Relaxed structures: CsCuCdSe2

In CsCuCdSe2, every Se atom was replaced by S or Te. Each began in the structure of CsCuCdSe2, and the atoms and the lattice relaxed within its symmetry.

CsCuCdTe2 (Cmme), unstable to distortion according to a learned potential, relaxed in PBEsol:
{"group": "Cmme", "cell": {"a": 6.782, "b": 15.066, "c": 6.6}, "sites": [["Cd", "4b", 0.25, 0, 0.5], ["Cs", "4g", 0, 0.25, 0.7552], ["Cu", "4c", 0, 0, 0], ["Te", "8m", 0, 0.112, 0.2628]]}

CsCuCdS2 (Cmme), held on the lattice of CsCuCdSe2, relaxed in r2SCAN:
{"group": "Cmme", "cell": {"a": 6.685, "b": 14.691, "c": 6.118}, "sites": [["Cd", "4b", 0.25, 0, 0.5], ["Cs", "4g", 0, 0.25, 0.7577], ["Cu", "4c", 0, 0, 0], ["S", "8m", 0, 0.0959, 0.2674]]}

CsCuCdS2 (Cmme), held on the lattice of CsCuCdSe2, relaxed in PBEsol:
{"group": "Cmme", "cell": {"a": 6.548, "b": 14.366, "c": 6.057}, "sites": [["Cd", "4b", 0.25, 0, 0.5], ["Cs", "4g", 0, 0.25, 0.7552], ["Cu", "4c", 0, 0, 0], ["S", "8m", 0, 0.0985, 0.2664]]}
